Relaxed crystal structures

Cs2LiGaF6 (P-3m1), relaxed in PBE:
{"group": "P-3m1", "cell": {"a": 6.38, "c": 5.172}, "sites": [["Cs", "2d", "1/3", "2/3", 0.2344], ["Li", "1a", 0, 0, 0], ["Ga", "1b", 0, 0, 0.5], ["F", "6i", 0.1376, 0.8624, 0.7298]]}

LiLuF4 (I41/a), relaxed in PBE:
{"group": "I4_1/a", "origin": 2, "cell": {"a": 5.189, "c": 10.652}, "sites": [["Li", "4a", 0, 0.25, 0.125], ["Lu", "4b", 0, 0.25, 0.625], ["F", "16f", 0.2156, 0.582, 0.5446]]}

LiBF4 (I41/amd), relaxed in PBE:
{"group": "I4_1/amd", "origin": 2, "cell": {"a": 6.893, "c": 5.465}, "sites": [["Li", "4a", 0, 0.75, 0.125], ["B", "4b", 0, 0.25, 0.375], ["F", "16h", 0, 0.4139, 0.2193]]}

LiBeF3 (Ibam), relaxed in PBE:
{"group": "Ibam", "cell": {"a": 5.19, "b": 10.66, "c": 9.161}, "sites": [["Li", "4a", 0, 0, 0.25], ["Li", "4b", 0.5, 0, 0.25], ["Be", "8j", 0.2354, 0.1664, 0], ["F", "8j", 0.034, 0.7631, 0], ["F", "16k", 0.2496, 0.4158, 0.3602]]}
